Relaxed surfaces of Hf3BN2 (Cmcm)

Miller indices refer to the conventional cell with roughly a = 3.2 Å, b = 28.2 Å, c = 3.2 Å. A slab's termination, or an adsorbate's site, needn't be the most stable one. Unless it was free, the lattice is the bulk crystal's, which may come from another functional.

A (111) slab (10 B, 30 Hf and 20 N atoms), relaxed in r2SCAN:
60
Lattice="4.5776 0 0 -1.1795 13.8153 0 0 0 25.1792" pbc="T T F"
B 4.042 0.422 7.526
Hf 1.737 1.151 7.497
N 1.827 3.314 7.677
Hf 4.108 3.288 7.905
N -0.421 5.523 7.956
Hf 1.862 5.466 8.134
N 1.877 7.73 8.147
N -0.431 9.959 8.161
Hf -0.417 7.75 8.311
Hf 1.837 9.912 8.423
Hf -0.551 12.175 8.39
B 1.762 13.104 8.457
B 1.844 0.09 9.727
Hf 4.145 0.911 9.841
Hf 1.875 2.997 10.031
N 4.162 3.097 10.074
Hf -0.393 5.241 10.26
N 1.896 5.324 10.268
N -0.391 7.551 10.442
Hf 1.897 7.626 10.455
Hf -0.406 9.908 10.548
N 1.887 9.773 10.594
Hf 1.877 11.994 10.696
B -0.425 12.804 10.791
Hf 1.934 0.715 12.146
B 3.043 13.691 12.064
Hf 4.229 2.816 12.326
N 1.941 2.903 12.338
Hf 1.943 5.047 12.496
N -0.347 5.136 12.501
Hf -0.342 7.443 12.683
N 1.948 7.354 12.678
N -0.34 9.586 12.841
Hf 1.95 9.673 12.853
Hf -0.333 11.774 13.033
B 1.956 12.614 13.115
B 0.846 13.501 14.388
Hf 4.302 0.496 14.483
Hf 2.006 2.581 14.631
N 4.292 2.717 14.586
Hf -0.296 4.863 14.724
N 1.992 4.939 14.737
N -0.295 7.165 14.911
Hf 1.994 7.249 14.919
N 2.016 9.392 15.105
Hf -0.274 9.492 15.148
Hf 2.033 11.578 15.338
B -0.243 12.399 15.452
B 3.237 13.2 16.722
Hf 2.152 0.315 16.789
Hf 4.342 2.577 16.756
Hf 2.018 4.739 16.868
N 2.031 2.531 17.018
N -0.276 4.759 17.033
Hf -0.261 7.024 17.045
N 2.022 6.966 17.223
Hf 2.07 9.202 17.275
N -0.226 9.175 17.502
Hf -0.136 11.339 17.682
B 2.136 12.067 17.653

A (171) slab (12 B, 36 Hf and 24 N atoms), relaxed in r2SCAN:
72
Lattice="4.5776 0 0 0.8986 15.9269 0 0 0 29.7013" pbc="T T F"
N 4.105 6.703 7.687
Hf 1.813 6.746 7.84
N 1.78 8.676 8.561
Hf 4.059 8.569 8.79
N 1.845 5.524 9.521
Hf 4.134 5.612 9.611
Hf 1.662 10.569 9.693
B 5.072 12.799 9.796
Hf 2.771 13.429 10.022
B 3.978 11.342 10.128
N 4.114 7.412 10.637
Hf 1.824 7.602 10.703
N 2.832 15.258 11.136
Hf 5.124 15.13 11.316
Hf 1.898 4.45 11.445
N 4.193 4.409 11.461
B 2.875 11.542 11.626
Hf 4.087 9.401 11.686
B 1.788 10.084 12.104
Hf 5.167 12.21 12.085
Hf 1.957 1.075 12.343
N 4.262 1.147 12.363
N 1.898 6.219 12.564
Hf 4.183 6.375 12.634
Hf 2.901 13.999 13.183
N 5.183 14.119 13.212
Hf 4.251 3.168 13.264
N 1.965 3.188 13.361
B 0.679 10.324 13.616
Hf 1.879 8.179 13.688
Hf 2.968 11.061 14.05
B 4.158 8.898 14.109
N 2.014 0.09 14.324
Hf 4.298 0.024 14.353
N 4.247 5.061 14.449
Hf 1.959 5.138 14.573
Hf 5.258 12.915 15.128
Hf 2.021 2.101 15.349
N 2.97 12.991 15.252
N 4.305 2.035 15.378
B 3.06 9.155 15.592
Hf 4.249 6.992 15.652
Hf 0.761 9.874 16.013
B 1.961 7.729 16.086
N 5.253 14.864 16.341
Hf 2.967 14.885 16.437
N 2.034 3.933 16.489
Hf 4.317 4.054 16.518
Hf 3.035 11.677 17.068
N 0.742 11.834 17.137
N 2.057 0.979 17.338
Hf 4.362 1.051 17.359
Hf 2.05 5.842 17.616
B 0.852 7.968 17.598
Hf 3.131 8.652 18.015
B 4.343 6.511 18.075
N 3.025 13.644 18.24
Hf 5.319 13.603 18.257
Hf 2.093 2.923 18.386
N 4.385 2.795 18.565
Hf 0.816 10.45 18.998
N 3.103 10.64 19.064
B 3.239 6.71 19.574
Hf 4.446 4.624 19.68
B 2.146 5.254 19.905
Hf 0.978 7.484 20.009
Hf 3.083 12.44 20.091
N 0.795 12.529 20.18
Hf 3.158 9.484 20.911
N 0.859 9.376 21.141
Hf 0.827 11.307 21.861
N 3.113 11.35 22.015

A (131) slab (10 B, 30 Hf and 20 N atoms), relaxed in r2SCAN with the first 24 atoms held:
60
Lattice="4.5776 0 0 1.039 14.1891 0 0 0 26.2568" pbc="T T F"
Hf 1.945 3.731 10.981
N 4.234 3.801 10.998
N 1.945 5.962 11.537
Hf 4.234 6.032 11.554
B 3.054 12.307 11.94
N 4.234 8.103 12.071
Hf 1.945 8.211 12.097
Hf 5.343 13.136 12.146
Hf 4.234 10.263 12.609
Hf 2.015 0.999 12.658
N 4.304 1.106 12.684
B 1.945 11.092 12.815
N 2.015 3.248 13.218
Hf 4.304 3.178 13.201
N 4.304 5.408 13.757
Hf 2.015 5.479 13.774
B 5.413 11.754 14.159
N 2.015 7.55 14.29
Hf 4.304 7.658 14.317
Hf 3.124 12.583 14.366
Hf 2.015 9.709 14.829
Hf 4.374 0.446 14.877
N 2.085 0.553 14.904
B 4.304 10.538 15.035
B 2.839 13.673 7.582
Hf 4.075 0.154 7.653
Hf 4.007 11.577 8.087
N 4.17 2.243 8.167
B 1.749 12.398 8.339
Hf 1.869 2.156 8.373
N 1.914 4.361 8.763
Hf 4.199 4.288 8.918
N 4.205 6.515 9.303
Hf 1.92 6.503 9.473
B 5.24 12.917 9.688
N 1.896 8.616 9.842
Hf 4.189 8.645 9.896
Hf 2.964 13.724 9.944
Hf 1.888 10.798 10.21
Hf 4.217 1.567 10.441
N 1.928 1.655 10.487
B 4.156 11.656 10.531
Hf 2.059 2.634 15.358
N 4.346 2.702 15.372
N 2.048 4.891 15.923
Hf 4.339 4.969 15.946
B 3.215 11.184 16.413
N 4.356 7.08 16.568
Hf 2.075 7.202 16.649
Hf 0.959 12.037 16.625
Hf 2.126 0.026 16.99
Hf 4.428 9.227 17.094
B 2.126 9.902 17.175
N 5.429 14.148 17.229
Hf 4.369 2.138 17.439
N 2.079 2.104 17.627
Hf 2.067 4.306 17.965
N 4.363 4.286 18.149
Hf 4.364 6.33 18.599
N 2.077 6.281 18.714

A (151) slab (10 B, 30 Hf and 20 N atoms), relaxed in r2SCAN:
60
Lattice="4.5776 0 0 -1.32 14.9086 0 0 0 26.8219" pbc="T T F"
N -0.47 7.274 7.64
Hf 1.814 7.328 7.772
N 1.788 9.316 8.276
Hf -0.514 9.258 8.527
B 0.496 13.566 8.945
Hf 1.662 11.353 9.142
Hf 2.773 14.235 9.103
B -0.595 12.179 9.475
Hf -0.443 6.373 9.637
N 1.843 6.392 9.615
N 4.157 1.304 9.942
Hf 1.869 1.193 10.146
N -0.462 8.327 10.485
Hf 1.824 8.545 10.527
Hf 4.18 3.19 10.907
N 1.906 3.262 10.938
B 2.88 12.574 10.94
Hf -0.48 10.455 11.285
Hf 0.597 13.299 11.294
Hf 1.897 5.403 11.582
B 1.792 11.177 11.609
N -0.387 5.418 11.701
Hf 4.223 0.31 12.125
N 1.931 0.429 12.177
N 1.896 7.419 12.525
Hf -0.394 7.536 12.587
Hf 1.938 2.41 13.045
N 4.23 2.469 13.008
B 0.688 11.63 13.077
Hf 1.886 9.5 13.415
Hf 2.973 12.419 13.406
B -0.407 10.289 13.745
N 1.948 4.541 13.814
Hf -0.337 4.6 13.777
Hf 0.675 14.383 14.235
N 2.963 14.5 14.297
N -0.33 6.582 14.645
Hf 1.955 6.7 14.697
N 1.988 1.592 15.121
Hf 4.282 1.607 15.24
B 3.067 10.742 15.213
Hf -0.316 8.62 15.527
Hf 0.761 11.463 15.536
N -0.305 3.748 15.884
Hf 1.998 3.82 15.915
B 1.979 9.344 15.882
Hf 3.035 13.374 16.295
N 0.743 13.592 16.337
Hf -0.268 5.817 16.676
N 2.022 5.706 16.879
Hf 2.044 0.637 17.185
N 4.335 0.618 17.206
B 0.876 9.739 17.347
Hf 2.085 7.684 17.719
Hf 3.197 10.566 17.679
B -0.215 8.353 17.876
Hf 0.795 12.66 18.295
N 3.071 12.602 18.545
Hf 3.045 14.59 19.05
N 0.751 14.644 19.182

A (131) slab (10 B, 30 Hf and 20 N atoms), relaxed in r2SCAN:
60
Lattice="4.5776 0 0 1.039 14.1891 0 0 0 25.5605" pbc="T T F"
N 4.107 7.793 7.57
Hf 1.807 7.806 7.691
Hf 1.737 0.651 8.039
N 1.792 9.854 7.958
B 5.078 14.142 7.968
Hf 4.066 9.821 8.21
Hf 1.67 12.001 8.5
N 1.812 2.732 8.571
B 3.984 12.856 8.707
Hf 4.096 2.659 8.795
N 4.142 4.833 9.24
Hf 1.837 4.725 9.287
Hf 4.128 6.994 9.623
N 1.839 7.092 9.701
B 2.883 13.467 10.094
Hf 4.141 0.055 10.332
N 4.112 9.196 10.254
Hf 1.821 9.389 10.268
Hf 4.096 11.428 10.756
Hf 1.867 2.077 10.867
N 4.154 2.184 10.926
B 1.793 12.197 10.96
N 1.88 4.326 11.43
Hf 4.166 4.281 11.44
N 4.174 6.516 11.903
Hf 1.888 6.598 11.892
Hf 4.176 8.763 12.445
B 5.265 12.871 12.351
N 1.891 8.674 12.45
Hf 2.97 13.69 12.565
Hf 1.888 10.815 12.996
N 1.929 1.642 13.11
Hf 4.221 1.553 13.115
B 4.171 11.635 13.209
Hf 1.932 3.718 13.668
N 4.223 3.8 13.658
N 1.939 5.99 14.13
Hf 4.231 6.035 14.12
N 4.243 8.132 14.635
B 3.066 12.308 14.6
Hf 1.952 8.239 14.693
Hf 5.34 13.077 14.804
Hf 4.256 10.261 15.228
Hf 1.998 0.927 15.293
N 4.285 1.12 15.306
B 1.975 11.039 15.467
N 1.98 3.225 15.86
Hf 4.269 3.322 15.938
N 4.255 5.483 16.321
Hf 1.983 5.591 16.273
Hf 4.301 7.657 16.765
B 0.875 11.649 16.854
N 2.008 7.585 16.99
Hf 3.189 12.505 17.06
Hf 4.331 0.495 17.351
Hf 2.083 9.665 17.522
N 2.027 0.462 17.603
B 4.358 10.364 17.592
Hf 2.013 2.51 17.869
N 4.29 2.523 17.99

A (241) slab (16 B, 48 Hf and 32 N atoms), relaxed in r2SCAN:
96
Lattice="7.1708 0 0 2.0795 14.0743 0 0 0 27.1385" pbc="T T F"
Hf 3.161 2.8 7.729
Hf 5.171 0.43 7.767
N 3.195 4.865 8.148
N 5.241 2.564 8.172
B 2.077 13.408 8.301
Hf 3.194 6.984 8.718
B 7.923 12.472 8.794
N 3.196 9.117 8.942
Hf 2.205 0.004 8.953
Hf 7.263 2.329 9.044
Hf 5.218 4.623 8.954
Hf 2.837 11.268 9.211
N 5.213 6.857 9.286
N 7.345 4.517 9.512
B 6.43 13.013 9.464
N 2.3 2.208 9.59
Hf 5.15 9.039 9.821
Hf 2.256 4.338 10.125
Hf 7.285 6.725 10.067
B 5.037 11.97 10.081
Hf 4.459 1.956 10.353
N 7.295 8.866 10.372
N 2.353 6.564 10.635
Hf 8.677 13.823 10.602
Hf 7.279 11.021 10.665
N 4.517 4.218 10.92
Hf 2.257 8.857 11.027
B 3.673 12.775 11.048
N 6.65 1.889 11.123
Hf 4.48 6.475 11.431
Hf 6.687 3.967 11.625
B 2.275 11.658 11.589
Hf 1.67 1.643 11.693
N 4.483 8.593 11.823
Hf 5.859 13.456 11.949
N 6.673 6.26 12.085
Hf 4.467 10.761 12.208
N 1.648 3.9 12.294
N 3.798 1.544 12.502
B 8.03 12.478 12.544
Hf 6.672 8.573 12.574
Hf 1.673 6.192 12.736
Hf 3.796 3.652 12.941
B 6.639 11.361 13.095
Hf 5.966 1.299 13.182
N 1.651 8.282 13.227
N 3.821 5.929 13.472
Hf 3.042 13.168 13.458
N 5.968 3.599 13.666
Hf 1.655 10.435 13.681
N 0.966 1.246 13.911
Hf 3.822 8.229 13.956
B 5.229 12.242 14.044
Hf 5.992 5.876 14.198
Hf 0.945 3.336 14.403
Hf 3.116 0.955 14.564
N 5.991 7.985 14.636
B 3.838 11.125 14.594
N 0.97 5.628 14.845
Hf 7.401 12.842 14.931
N 3.115 3.269 15.053
Hf 6.009 10.146 15.19
N 5.305 0.935 15.316
Hf 8.118 7.885 15.446
Hf 3.102 5.561 15.514
B 2.422 11.944 15.549
Hf 5.308 3.053 15.708
N 3.139 7.64 16.015
Hf 0.361 0.672 16.111
B 8.195 10.828 16.09
N 5.271 5.311 16.219
N 7.435 2.964 16.504
Hf 3.19 9.78 16.536
Hf 4.589 12.581 16.473
N 2.493 0.663 16.767
Hf 5.329 7.572 16.785
Hf 7.532 5.19 17.013
Hf 2.503 2.803 17.072
B 6.831 11.633 17.057
Hf 4.639 0.489 17.318
N 7.488 7.321 17.549
N 2.443 5.011 17.627
B 5.438 10.589 17.675
N 4.575 2.672 17.853
Hf 1.86 12.335 17.928
Hf 2.526 7.199 18.095
N 6.593 0.411 18.197
Hf 4.57 4.906 18.184
Hf 7.583 9.524 18.185
B 3.945 11.131 18.345
Hf 6.595 2.545 18.421
B 2.62 10.195 18.837
N 6.593 4.664 18.99
N 4.548 6.964 18.967
Hf 6.628 6.729 19.409
Hf 4.617 9.098 19.372

A (261) slab (16 B, 48 Hf and 32 N atoms), relaxed in r2SCAN:
96
Lattice="7.1708 0 0 -2.2588 14.4482 0 0 0 26.1562" pbc="T T F"
Hf 3.586 0.806 7.515
Hf 1.503 3.066 7.721
Hf -0.517 5.465 7.806
B 3.382 14.324 8.074
N 3.632 2.839 8.202
N 1.541 5.192 8.297
N -0.49 7.44 8.408
B 2.069 13.226 8.431
N 4.586 10.044 8.497
Hf 4.159 12.037 8.709
Hf 0.705 0.293 8.751
Hf 5.739 2.556 8.891
Hf 3.606 4.883 9.023
Hf -0.698 9.473 8.973
Hf 1.549 7.254 9.169
B 0.612 13.749 9.235
N 0.777 2.357 9.607
N 1.489 9.388 9.599
N 5.853 4.75 9.667
N 3.669 7.057 9.71
B -0.804 12.629 9.68
Hf 1.423 11.541 10.088
Hf 3.619 9.254 10.171
Hf 2.935 2.051 10.287
Hf 0.817 4.403 10.36
Hf 5.747 6.88 10.359
Hf 2.822 14.34 10.372
B 4.997 13.256 10.709
N 5.121 1.978 11.017
N 3.003 4.273 11.043
N -1.333 8.977 10.961
N 0.836 6.635 11.067
B 3.605 12.115 11.103
Hf 0.132 1.637 11.636
Hf -1.369 11.126 11.61
Hf 5.162 4.008 11.658
Hf 0.839 8.893 11.747
Hf 0.018 13.823 11.673
Hf 2.997 6.483 11.791
B 2.185 12.785 12.14
N 2.285 1.48 12.4
N 0.14 3.834 12.396
N 5.143 6.192 12.426
N 2.995 8.534 12.376
B 0.803 11.613 12.539
Hf 2.996 10.64 13.033
Hf 4.45 1.167 13.08
Hf 2.298 3.524 13.053
Hf 0.14 6.053 13.103
Hf 5.159 8.41 13.076
Hf 4.354 13.385 13.123
B -0.623 12.412 13.618
N 4.466 3.385 13.73
N 6.614 1.043 13.78
N 2.298 5.743 13.76
N 0.153 8.097 13.756
B 5.165 11.24 14.016
Hf 1.6 0.684 14.41
Hf 6.612 3.094 14.366
Hf 4.447 5.569 14.498
Hf 2.306 7.94 14.521
Hf 0.162 10.203 14.484
Hf 1.548 12.899 14.546
N 1.602 2.942 15.09
N -0.564 5.304 15.113
N 4.488 7.599 15.14
B 3.745 11.91 15.053
N 3.771 0.6 15.195
B 2.353 10.769 15.447
Hf 3.862 2.697 15.797
Hf 1.622 5.174 15.796
Hf 4.528 9.685 15.784
Hf -0.497 7.526 15.869
Hf 5.99 0.323 15.986
Hf -1.244 12.484 16.068
N 5.94 2.52 16.447
N 3.756 4.827 16.489
N 1.661 7.22 16.549
B 0.983 11.396 16.476
N 0.95 0.189 16.557
B -0.433 10.276 16.922
Hf 0.889 2.323 16.987
Hf 6.003 4.694 17.133
Hf 3.136 0.104 17.183
Hf 3.87 7.021 17.266
Hf 1.733 9.284 17.405
Hf 3.191 11.988 17.447
N 2.928 2.138 17.748
B 5.281 10.799 17.725
N 2.764 13.981 17.659
N 0.898 4.385 17.86
N 5.977 6.738 17.954
B 3.968 9.701 18.082
Hf 2.956 4.112 18.351
Hf 0.935 6.511 18.435
Hf -1.147 8.771 18.641

A (130) slab (8 B, 24 Hf and 16 N atoms), relaxed in r2SCAN:
48
Lattice="3.1868 0 0 0 14.6237 0 0 0 28.1414" pbc="T T F"
Hf 2.39 12.772 7.749
Hf 0.797 0.865 8.287
N 2.39 10.847 8.568
B 2.39 2.584 8.929
B 0.797 3.175 9.074
N 0.797 13.376 9.094
Hf 2.39 8.737 9.287
Hf 0.797 11.363 9.925
N 2.39 6.76 10.013
Hf 2.39 4.657 10.261
Hf 2.39 14.036 10.588
N 0.797 9.256 10.735
Hf 0.797 2.059 11.249
Hf 0.797 7.086 11.442
N 2.39 11.934 11.496
N 0.797 14.595 12.138
B 0.797 4.434 12.203
Hf 2.39 9.761 12.256
B 2.39 3.471 12.502
Hf 0.797 12.599 12.908
N 2.39 7.743 12.997
Hf 2.39 0.689 13.56
Hf 2.39 5.652 13.724
N 0.797 10.4 13.738
Hf 0.797 3.21 14.417
N 2.39 13.084 14.404
Hf 0.797 8.172 14.582
N 0.797 1.118 15.144
Hf 2.39 10.886 15.233
B 0.797 5.39 15.64
B 2.39 4.427 15.938
Hf 0.797 13.724 15.886
N 2.39 8.89 16.003
N 0.797 11.551 16.646
Hf 2.39 1.775 16.7
Hf 2.39 6.802 16.892
N 2.39 14.229 17.406
Hf 0.797 9.449 17.554
Hf 0.797 4.204 17.88
N 0.797 2.101 18.128
Hf 2.39 12.121 18.217
Hf 0.797 0.125 18.854
N 2.39 10.109 19.048
B 2.39 5.686 19.067
B 0.797 6.278 19.213
N 0.797 12.638 19.574
Hf 2.39 7.996 19.855
Hf 0.797 10.713 20.393

A (132) slab (16 B, 48 Hf and 32 N atoms), relaxed in r2SCAN:
96
Lattice="7.3041 0 0 2.8688 13.9349 0 0 0 26.6833" pbc="T T F"
Hf 6.889 10.954 7.682
Hf 9.008 13.379 7.854
N 6.893 8.867 8.005
N 8.976 11.135 8.121
B 4.8 1.221 8.403
Hf 6.912 6.687 8.429
B 0.866 0.376 8.539
N 6.943 4.548 8.542
Hf 6.791 2.36 8.773
Hf 8.921 9.05 8.787
N 1.623 6.794 8.975
Hf 3.714 11.324 8.991
Hf 5.995 13.649 9.04
N 3.766 9.106 9.325
Hf 1.593 4.608 9.431
N 5.949 11.393 9.549
B 1.636 1.534 9.672
Hf 3.686 6.88 9.78
B 5.343 0.549 9.896
N 3.759 4.711 9.933
Hf 5.851 9.244 9.934
Hf 3.827 2.523 10.164
N 5.962 7.008 10.317
Hf 8.127 11.656 10.317
Hf 5.907 4.699 10.59
N 8.17 9.34 10.747
Hf 3.037 13.822 10.714
B 5.99 1.83 11.081
Hf 8.125 7.056 11.133
N 3.026 11.647 11.067
B 2.365 0.84 11.225
N 8.152 4.918 11.42
Hf 3.06 9.54 11.468
Hf 0.855 2.724 11.684
Hf 5.238 11.841 11.659
N 3.034 7.228 11.796
Hf 4.506 0.139 12.11
Hf 3.052 4.897 12.144
N 5.21 9.561 12.116
Hf 5.23 7.255 12.432
B 3.043 2.077 12.513
N 7.378 11.886 12.466
B 6.698 1.073 12.709
N 5.202 5.144 12.8
Hf 7.374 9.764 12.789
Hf 5.209 2.973 13.135
N 7.387 7.475 13.182
Hf 9.567 12.093 13.155
Hf 1.567 0.346 13.548
Hf 7.382 5.161 13.528
N 2.258 9.778 13.501
Hf 2.271 7.49 13.895
N 4.443 12.11 13.883
B 7.382 2.246 13.974
B 3.733 1.242 14.17
N 2.266 5.368 14.217
Hf 4.415 9.999 14.251
Hf 6.593 12.357 14.54
Hf 2.27 3.18 14.573
N 4.435 7.693 14.567
N 6.61 10.026 14.887
Hf 5.921 0.595 14.999
Hf 4.406 5.413 15.024
Hf 6.585 7.714 15.215
N 8.797 12.336 15.264
B 4.411 2.479 15.458
B 0.786 1.489 15.602
N 6.618 5.607 15.617
Hf 8.824 10.198 15.551
N 8.779 7.914 15.937
Hf 6.608 3.432 15.969
Hf 3.738 12.555 16.094
Hf 1.518 5.598 16.366
N 3.683 10.246 16.367
Hf 2.948 0.796 16.519
Hf 3.793 8.01 16.749
B 1.433 2.77 16.787
N 5.886 12.543 16.75
Hf 5.959 10.374 16.904
B 5.14 1.785 17.011
N 3.696 5.861 17.134
Hf 8.051 12.646 17.252
N 5.879 8.148 17.358
Hf 3.65 3.605 17.643
Hf 5.931 5.93 17.693
N 8.022 10.46 17.708
Hf 7.289 0.959 17.91
Hf 8.028 8.203 17.896
B 5.91 2.943 18.144
N 2.702 12.706 18.141
B 1.976 2.098 18.28
Hf 2.733 10.567 18.255
N 7.973 6.119 18.562
N 2.752 8.387 18.679
Hf 7.941 3.875 18.83
Hf 2.756 6.3 19.001

A (112) slab (16 B, 48 Hf and 32 N atoms), relaxed in r2SCAN:
96
Lattice="7.3041 0 0 -1.4784 13.7866 0 0 0 26.3152" pbc="T T F"
Hf -1.043 12.411 7.499
N -0.976 10.253 7.655
N 6.269 5.857 7.943
Hf 6.311 8.118 7.945
B 6.362 0.442 8.125
Hf 6.321 3.733 8.077
B 1.008 13.124 8.268
N 1.079 3.638 8.516
N 1.015 8.1 8.491
Hf 1.017 10.379 8.533
Hf 1.14 1.367 8.718
Hf 0.995 5.862 8.776
Hf 3.249 12.562 8.794
N 3.176 10.367 9.022
N 3.156 5.92 9.315
Hf 3.075 8.2 9.306
Hf 3.084 3.721 9.444
B 3.216 0.435 9.534
B 5.436 13.361 9.606
Hf 5.302 10.498 9.686
Hf 5.255 5.908 9.919
N 5.363 8.186 9.859
N 5.333 3.732 9.975
Hf 5.371 1.476 10.078
Hf 0.238 12.597 10.436
N 0.24 10.426 10.54
Hf 0.229 8.288 10.675
Hf 0.235 3.655 10.794
N 0.243 5.986 10.758
B 0.262 0.69 10.95
B 2.458 13.449 11.015
Hf 2.452 10.604 11.236
N 2.436 8.261 11.363
N 2.429 3.785 11.534
Hf 2.443 5.944 11.501
Hf 2.436 1.561 11.578
Hf 4.604 12.709 11.8
N 4.596 10.514 11.94
Hf 4.621 8.369 11.989
N 4.599 6.062 12.137
Hf 4.631 3.736 12.156
B 4.607 0.792 12.384
B -0.524 13.602 12.481
Hf -0.529 10.637 12.666
Hf -0.541 6.011 12.839
N -0.524 8.32 12.766
N 6.77 3.871 12.948
Hf 6.77 1.67 13.053
Hf 1.66 12.787 13.262
N 1.66 10.587 13.367
N 1.65 6.137 13.55
Hf 1.667 8.446 13.476
Hf 1.656 3.82 13.649
B 1.65 0.855 13.834
B 3.823 13.665 13.931
N 3.831 8.396 14.178
Hf 3.799 10.721 14.16
Hf 3.809 6.088 14.326
N 3.835 3.944 14.376
Hf 3.826 1.748 14.515
Hf -1.31 12.897 14.737
Hf 5.987 8.513 14.815
N 6.002 10.672 14.782
N 5.995 6.196 14.953
Hf 5.979 3.854 15.08
B 5.973 1.009 15.3
B 0.864 13.768 15.365
Hf 0.891 10.803 15.521
Hf 0.897 6.17 15.64
N 0.883 8.471 15.557
N 0.887 4.032 15.775
Hf 0.888 1.86 15.879
Hf 3.059 12.981 16.237
N 3.097 10.725 16.34
Hf 3.175 8.55 16.396
N 3.067 6.272 16.456
Hf 3.128 3.959 16.63
B 2.994 1.097 16.71
B 6.693 0.236 16.782
Hf 5.346 10.737 16.871
Hf 5.356 6.257 17.009
N 5.275 8.538 17
N 5.254 4.091 17.293
Hf 5.181 1.895 17.522
Hf 0.132 8.595 17.539
Hf -0.013 13.09 17.597
Hf 0.109 4.079 17.782
N 0.111 6.358 17.824
N 0.047 10.82 17.799
B 0.119 1.333 18.047
B 3.547 0.229 18.19
Hf 2.109 10.725 18.238
Hf 2.119 6.339 18.37
N 2.162 8.601 18.373
N 2.102 4.204 18.66
Hf 2.169 2.046 18.817
